Relaxed structures from a DFT study of SiCl3N(CH3)2 adsorbed on Ni-terminated δ-Ni2Si(100) (axes b < a < c)

They can include metastable forms and reference structures, such as a clean host or a free molecule. Learned potentials proposed many of the starting structures, and made any amorphous part.

A slab (C2Cl3H6NNi48Si25), relaxed in rev-vdW-DF2 with the first 32 atoms held:
85
Lattice="10.2355 0 0 -0.551 10.2207 0 0 0 25" pbc="T T F"
Ni 0.311 1.679 6
Ni 7.85 4.234 6
Ni 5.154 6.789 6
Ni 2.457 9.344 6
Ni 4.737 0.949 6.646
Ni 2.041 3.504 6.646
Ni 9.58 6.059 6.646
Ni 6.883 8.614 6.646
Si 9.008 0.055 6.872
Si 6.311 2.61 6.872
Si 3.615 5.165 6.872
Si 0.918 7.72 6.872
Si 2.542 1.332 7.232
Si -0.155 3.887 7.232
Si 7.384 6.443 7.232
Si 4.687 8.998 7.232
Ni 8.507 2.226 7.459
Ni 5.81 4.782 7.459
Ni 3.114 7.337 7.459
Ni 0.417 9.892 7.459
Ni 6.777 0.401 8.104
Ni 4.081 2.956 8.104
Ni 1.384 5.511 8.104
Ni 8.923 8.067 8.104
Ni 0.762 2.154 8.508
Ni 8.3 4.709 8.508
Ni 5.604 7.264 8.508
Ni 2.907 9.819 8.508
Ni 9.268 0.329 9.154
Ni 6.571 2.884 9.154
Ni 3.874 5.439 9.154
Ni 1.178 7.994 9.154
Si 4.997 1.219 9.294
Si 2.293 3.783 9.336
Si 9.838 6.334 9.349
Si 7.149 8.884 9.348
Si 8.734 2.462 9.785
Si 6.032 5.019 9.783
Si 3.34 7.574 9.79
Si 0.64 10.129 9.791
Ni 2.775 1.582 9.895
Ni 0.076 4.136 9.93
Ni 7.618 6.689 9.933
Ni 4.925 9.242 9.903
Ni 1.801 5.957 10.532
Ni 9.342 8.507 10.538
Ni 7.199 0.821 10.574
Ni 4.468 3.394 10.59
Ni 0.355 1.725 11.04
Ni 7.897 4.283 11.037
Ni 5.199 6.842 11.036
Ni 2.485 9.371 11.056
Ni 4.712 0.922 11.507
Ni 2.027 3.472 11.569
Ni 9.567 6.048 11.581
Ni 6.858 8.606 11.586
Si 6.252 2.56 12.102
Si 2.542 1.312 12.203
Ni 8.493 2.209 12.208
Ni 5.792 4.775 12.196
Si 3.547 5.066 12.244
Ni 3.099 7.291 12.227
Si 4.663 8.989 12.218
Ni 0.377 9.875 12.223
Si -0.162 3.878 12.262
Si 7.377 6.44 12.265
Si 0.863 7.662 12.295
Si 8.373 10.206 12.299
Ni 1.356 5.475 12.892
Ni 8.894 8.034 12.906
Ni 6.704 0.408 12.951
Ni 4.093 2.867 13.001
N 4.087 2.9 15.09
H 2.421 4.205 15.058
H 4.718 4.919 15.092
Cl 6.497 0.797 15.244
H 1.989 2.485 15.201
H 6.048 3.746 15.225
Cl 2.71 10.068 15.27
C 2.699 3.251 15.536
C 5.027 3.973 15.556
Si 4.555 1.325 15.761
H 2.654 3.362 16.634
H 4.995 4.072 16.654
Cl 4.604 1.473 17.817

A slab (C2Cl3H6NNi48Si25), relaxed in rev-vdW-DF2 with the first 32 atoms held:
85
Lattice="10.2355 0 0 -0.551 10.2207 0 0 0 25" pbc="T T F"
Ni 0.311 1.679 6
Ni 7.85 4.234 6
Ni 5.154 6.789 6
Ni 2.457 9.344 6
Ni 4.737 0.949 6.646
Ni 2.041 3.504 6.646
Ni 9.58 6.059 6.646
Ni 6.883 8.614 6.646
Si 9.008 0.055 6.872
Si 6.311 2.61 6.872
Si 3.615 5.165 6.872
Si 0.918 7.72 6.872
Si 2.542 1.332 7.232
Si -0.155 3.887 7.232
Si 7.384 6.443 7.232
Si 4.687 8.998 7.232
Ni 8.507 2.226 7.459
Ni 5.81 4.782 7.459
Ni 3.114 7.337 7.459
Ni 0.417 9.892 7.459
Ni 6.777 0.401 8.104
Ni 4.081 2.956 8.104
Ni 1.384 5.511 8.104
Ni 8.923 8.067 8.104
Ni 0.762 2.154 8.508
Ni 8.3 4.709 8.508
Ni 5.604 7.264 8.508
Ni 2.907 9.819 8.508
Ni 9.268 0.329 9.154
Ni 6.571 2.884 9.154
Ni 3.874 5.439 9.154
Ni 1.178 7.994 9.154
Si 4.989 1.23 9.338
Si 9.845 6.329 9.345
Si 7.143 8.885 9.294
Si 2.3 3.779 9.351
Si 8.728 2.463 9.786
Si 6.036 5.018 9.789
Si 3.338 7.573 9.792
Si 0.644 10.128 9.782
Ni 2.772 1.581 9.933
Ni 0.079 4.135 9.93
Ni 7.621 6.686 9.903
Ni 4.922 9.249 9.887
Ni 4.498 3.403 10.535
Ni 1.804 5.952 10.538
Ni 7.167 0.841 10.595
Ni 9.342 8.485 10.572
Ni 0.352 1.728 11.038
Ni 7.894 4.285 11.037
Ni 2.502 9.389 11.037
Ni 5.182 6.813 11.057
Ni 6.854 8.584 11.507
Ni 4.724 0.918 11.574
Ni 2.026 3.491 11.583
Ni 9.556 6.054 11.583
Si 8.946 0.002 12.089
Ni 8.488 2.222 12.217
Si 6.247 2.514 12.238
Ni 5.794 4.737 12.231
Si 7.363 6.429 12.218
Ni 3.078 7.316 12.226
Si 4.685 8.979 12.183
Ni 0.403 9.873 12.199
Si 2.533 1.32 12.267
Si -0.163 3.888 12.257
Si 3.556 5.102 12.301
Si 0.838 7.652 12.294
Ni 4.051 2.915 12.892
Ni 1.352 5.48 12.907
Ni 8.851 8.072 12.947
Ni 6.795 0.324 13.005
H 4.198 9.456 15.017
N 6.644 0.17 15.097
H 5.089 1.603 15.101
H 5.568 8.316 15.072
Cl 8.501 8.299 15.244
Cl 9.533 1.445 15.383
H 6.709 2.291 15.381
C 5.181 9.263 15.469
C 6.051 1.445 15.615
Si 7.706 10.143 15.786
H 5.068 9.193 16.565
H 5.881 1.385 16.703
Cl 7.535 10.009 17.837

A slab (C2Cl3H6NNi48Si25), relaxed in rev-vdW-DF2 with the first 32 atoms held:
85
Lattice="10.2355 0 0 -0.551 10.2207 0 0 0 25" pbc="T T F"
Ni 0.311 1.679 6
Ni 7.85 4.234 6
Ni 5.154 6.789 6
Ni 2.457 9.344 6
Ni 4.737 0.949 6.646
Ni 2.041 3.504 6.646
Ni 9.58 6.059 6.646
Ni 6.883 8.614 6.646
Si 9.008 0.055 6.872
Si 6.311 2.61 6.872
Si 3.615 5.165 6.872
Si 0.918 7.72 6.872
Si 2.542 1.332 7.232
Si -0.155 3.887 7.232
Si 7.384 6.443 7.232
Si 4.687 8.998 7.232
Ni 8.507 2.226 7.459
Ni 5.81 4.782 7.459
Ni 3.114 7.337 7.459
Ni 0.417 9.892 7.459
Ni 6.777 0.401 8.104
Ni 4.081 2.956 8.104
Ni 1.384 5.511 8.104
Ni 8.923 8.067 8.104
Ni 0.762 2.154 8.508
Ni 8.3 4.709 8.508
Ni 5.604 7.264 8.508
Ni 2.907 9.819 8.508
Ni 9.268 0.329 9.154
Ni 6.571 2.884 9.154
Ni 3.874 5.439 9.154
Ni 1.178 7.994 9.154
Si 4.996 1.222 9.346
Si 2.306 3.773 9.339
Si 9.839 6.333 9.304
Si 7.137 8.894 9.339
Si 8.733 2.464 9.788
Si 6.035 5.02 9.788
Si 3.339 7.57 9.786
Si 0.638 10.13 9.786
Ni 2.775 1.577 9.93
Ni 0.082 4.135 9.899
Ni 7.618 6.692 9.9
Ni 4.919 9.244 9.93
Ni 7.194 0.847 10.535
Ni 4.503 3.396 10.535
Ni 1.803 5.93 10.58
Ni 9.319 8.508 10.58
Ni 0.351 1.728 11.042
Ni 5.2 6.831 11.042
Ni 2.497 9.386 11.039
Ni 7.881 4.267 11.054
Ni 9.556 6.035 11.522
Ni 4.717 0.927 11.576
Ni 2.017 3.488 11.572
Ni 6.869 8.589 11.573
Si 0.863 7.662 12.133
Ni 8.484 2.191 12.226
Si -0.175 3.88 12.207
Ni 5.776 4.758 12.226
Si 7.379 6.423 12.209
Ni 3.103 7.314 12.209
Ni 0.396 9.88 12.208
Si 2.53 1.323 12.261
Si 6.245 2.541 12.268
Si 3.536 5.091 12.271
Si 4.679 8.985 12.262
Si 8.388 10.194 12.268
Ni 6.742 0.365 12.896
Ni 4.047 2.919 12.897
Ni 1.323 5.498 12.961
Ni 8.915 8.007 12.96
H 8.303 3.006 14.869
H 6.546 4.713 14.876
Cl 1.282 5.629 15.286
Cl 9.076 7.996 15.284
H 9.892 3.359 15.586
N 8.498 4.96 15.627
H 6.858 6.309 15.597
C 8.813 3.532 15.695
C 7.061 5.235 15.702
Si 9.636 6.132 16.032
H 8.476 3.094 16.653
H 6.637 4.883 16.66
Cl -0.291 6.45 18.042

A slab (C2Cl3H6NNi48Si25), relaxed in rev-vdW-DF2 with the first 32 atoms held:
85
Lattice="10.2355 0 0 -0.551 10.2207 0 0 0 25" pbc="T T F"
Ni 0.311 1.679 6
Ni 7.85 4.234 6
Ni 5.154 6.789 6
Ni 2.457 9.344 6
Ni 4.737 0.949 6.646
Ni 2.041 3.504 6.646
Ni 9.58 6.059 6.646
Ni 6.883 8.614 6.646
Si 9.008 0.055 6.872
Si 6.311 2.61 6.872
Si 3.615 5.165 6.872
Si 0.918 7.72 6.872
Si 2.542 1.332 7.232
Si -0.155 3.887 7.232
Si 7.384 6.443 7.232
Si 4.687 8.998 7.232
Ni 8.507 2.226 7.459
Ni 5.81 4.782 7.459
Ni 3.114 7.337 7.459
Ni 0.417 9.892 7.459
Ni 6.777 0.401 8.104
Ni 4.081 2.956 8.104
Ni 1.384 5.511 8.104
Ni 8.923 8.067 8.104
Ni 0.762 2.154 8.508
Ni 8.3 4.709 8.508
Ni 5.604 7.264 8.508
Ni 2.907 9.819 8.508
Ni 9.268 0.329 9.154
Ni 6.571 2.884 9.154
Ni 3.874 5.439 9.154
Ni 1.178 7.994 9.154
Si 5 1.22 9.348
Si 2.303 3.774 9.326
Si 9.835 6.336 9.325
Si 7.14 8.891 9.348
Si 8.731 2.463 9.792
Si 6.039 5.021 9.786
Si 3.334 7.569 9.786
Si 0.644 10.134 9.786
Ni 2.78 1.578 9.922
Ni 0.08 4.135 9.903
Ni 7.616 6.693 9.922
Ni 4.919 9.242 9.932
Ni 7.195 0.842 10.539
Ni 4.506 3.393 10.53
Ni 9.336 8.516 10.53
Ni 1.785 5.933 10.6
Ni 0.352 1.718 11.049
Ni 7.886 4.276 11.049
Ni 5.197 6.833 11.038
Ni 2.498 9.39 11.038
Ni 4.721 0.928 11.58
Ni 2.012 3.485 11.553
Ni 9.561 6.029 11.551
Ni 6.863 8.597 11.58
Si 2.522 1.317 12.249
Ni 8.482 2.2 12.213
Si -0.16 3.883 12.222
Ni 5.775 4.756 12.217
Si 3.532 5.097 12.201
Ni 3.097 7.319 12.202
Si 0.855 7.636 12.192
Ni 0.393 9.856 12.216
Si 6.246 2.542 12.298
Si 7.369 6.422 12.25
Si 4.676 8.986 12.268
Si 8.392 10.206 12.299
Ni 6.744 0.366 12.909
Ni 4.036 2.925 12.879
Ni 8.895 8.02 12.877
Ni 1.344 5.473 13.042
N 1.443 5.604 15.149
H 3.499 6.098 15.089
H 1.746 7.698 15.084
H 0.038 7.216 15.248
H 3.176 4.356 15.277
Cl 0.897 2.513 15.41
Cl 8.648 4.786 15.404
C 2.854 5.361 15.585
C 1.063 6.99 15.573
Si 0.351 4.412 15.891
H 2.95 5.465 16.679
H 1.142 7.1 16.668
Cl 0.504 4.584 17.94

A slab (C2Cl3H6NNi48Si25), relaxed in rev-vdW-DF2 with the first 32 atoms held:
85
Lattice="10.2355 0 0 -0.551 10.2207 0 0 0 25" pbc="T T F"
Ni 0.311 1.679 6
Ni 7.85 4.234 6
Ni 5.154 6.789 6
Ni 2.457 9.344 6
Ni 4.737 0.949 6.646
Ni 2.041 3.504 6.646
Ni 9.58 6.059 6.646
Ni 6.883 8.614 6.646
Si 9.008 0.055 6.872
Si 6.311 2.61 6.872
Si 3.615 5.165 6.872
Si 0.918 7.72 6.872
Si 2.542 1.332 7.232
Si -0.155 3.887 7.232
Si 7.384 6.443 7.232
Si 4.687 8.998 7.232
Ni 8.507 2.226 7.459
Ni 5.81 4.782 7.459
Ni 3.114 7.337 7.459
Ni 0.417 9.892 7.459
Ni 6.777 0.401 8.104
Ni 4.081 2.956 8.104
Ni 1.384 5.511 8.104
Ni 8.923 8.067 8.104
Ni 0.762 2.154 8.508
Ni 8.3 4.709 8.508
Ni 5.604 7.264 8.508
Ni 2.907 9.819 8.508
Ni 9.268 0.329 9.154
Ni 6.571 2.884 9.154
Ni 3.874 5.439 9.154
Ni 1.178 7.994 9.154
Si 2.304 3.769 9.296
Si 9.834 6.342 9.316
Si 5.001 1.222 9.364
Si 7.143 8.894 9.358
Si 3.363 7.598 9.702
Si 8.74 2.47 9.791
Si 6.037 5.026 9.781
Si 0.658 10.117 9.807
Ni 2.771 1.563 9.929
Ni 0.099 4.159 9.887
Ni 7.61 6.692 9.924
Ni 4.922 9.252 9.94
Ni 7.194 0.843 10.53
Ni 9.323 8.52 10.529
Ni 4.505 3.363 10.555
Ni 1.859 6.069 10.653
Ni 0.339 1.704 11.05
Ni 7.906 4.283 11.035
Ni 5.089 6.841 11.059
Ni 2.505 9.203 11.125
Ni 2.005 3.482 11.51
Ni 9.584 6.048 11.536
Ni 4.661 0.923 11.602
Ni 6.856 8.569 11.587
Si 3.55 5.127 12.028
Ni 8.452 2.19 12.218
Si -0.191 3.848 12.178
Ni 5.799 4.767 12.165
Si 0.917 7.64 12.238
Si 4.65 8.967 12.241
Ni 0.393 9.854 12.22
Si 2.499 1.334 12.27
Si 6.209 2.529 12.273
Si 7.394 6.416 12.254
Si 8.383 10.194 12.304
Ni 3.168 7.255 12.776
Ni 6.72 0.353 12.879
Ni 4.007 2.99 12.944
Ni 8.921 8.012 12.883
Ni 1.337 5.412 12.96
H 5.537 6.413 14.675
H 5.403 8.181 14.782
N 3.55 7.164 14.881
H 3.264 9.255 14.931
Cl 3.937 3.9 15.19
Cl 0.873 5.422 15.229
C 5.012 7.234 15.183
H 1.783 8.316 15.238
C 2.861 8.368 15.444
Si 2.891 5.662 15.559
H 5.198 7.194 16.27
H 3.036 8.457 16.529
Cl 3.045 5.811 17.62
